Relaxed crystal structures

YbBr2 (Pbcn), relaxed in r2SCAN+rVV10:
{"group": "Pbcn", "cell": {"a": 6.518, "b": 8.106, "c": 7.204}, "sites": [["Yb", "4c", 0, 0.1417, 0.25], ["Br", "8d", 0.2476, 0.1112, 0.5781]]}

CaBr2 (Pbcn), relaxed in r2SCAN+rVV10:
{"group": "Pbcn", "cell": {"a": 6.542, "b": 8.102, "c": 7.252}, "sites": [["Ca", "4c", 0, 0.1455, 0.25], ["Br", "8d", 0.2452, 0.1095, 0.5774]]}

Cs2O (Pbcn), relaxed in r2SCAN+rVV10:
{"group": "Pbcn", "cell": {"a": 7.051, "b": 7.351, "c": 7.056}, "sites": [["O", "4c", 0, 0.2408, 0.25], ["Cs", "8d", 0.2491, 0.0608, 0.5086]]}

SrI2 (Pbcn), relaxed in r2SCAN+rVV10:
{"group": "Pbcn", "cell": {"a": 7.384, "b": 9.154, "c": 8.199}, "sites": [["Sr", "4c", 0, 0.1454, 0.25], ["I", "8d", 0.2504, 0.1058, 0.5751]]}

HgBr2 (Pbcn), relaxed in r2SCAN+rVV10:
{"group": "Pbcn", "cell": {"a": 5.879, "b": 10.661, "c": 6.142}, "sites": [["Hg", "4c", 0, 0.1302, 0.25], ["Br", "8d", 0.2692, 0.1196, 0.5556]]}

PbI2 (Pbcn), relaxed in r2SCAN+rVV10:
{"group": "Pbcn", "cell": {"a": 7.337, "b": 9, "c": 7.996}, "sites": [["Pb", "4c", 0, 0.1357, 0.25], ["I", "8d", 0.2533, 0.1065, 0.5761]]}

PbO2 (Pbcn), relaxed in r2SCAN+rVV10:
{"group": "Pbcn", "cell": {"a": 5.046, "b": 5.899, "c": 5.45}, "sites": [["Pb", "4c", 0, 0.1825, 0.25], ["O", "8d", 0.2337, 0.0924, 0.5703]]}

TeO2 (Pbcn), relaxed in r2SCAN+rVV10:
{"group": "Pbcn", "cell": {"a": 4.771, "b": 8.63, "c": 4.89}, "sites": [["Te", "4c", 0, 0.1762, 0.25], ["O", "8d", 0.2913, 0.172, 0.5647]]}

CaI2 (Pbcn), relaxed in r2SCAN+rVV10:
{"group": "Pbcn", "cell": {"a": 7.063, "b": 8.809, "c": 7.795}, "sites": [["Ca", "4c", 0, 0.1373, 0.25], ["I", "8d", 0.2492, 0.1134, 0.5779]]}
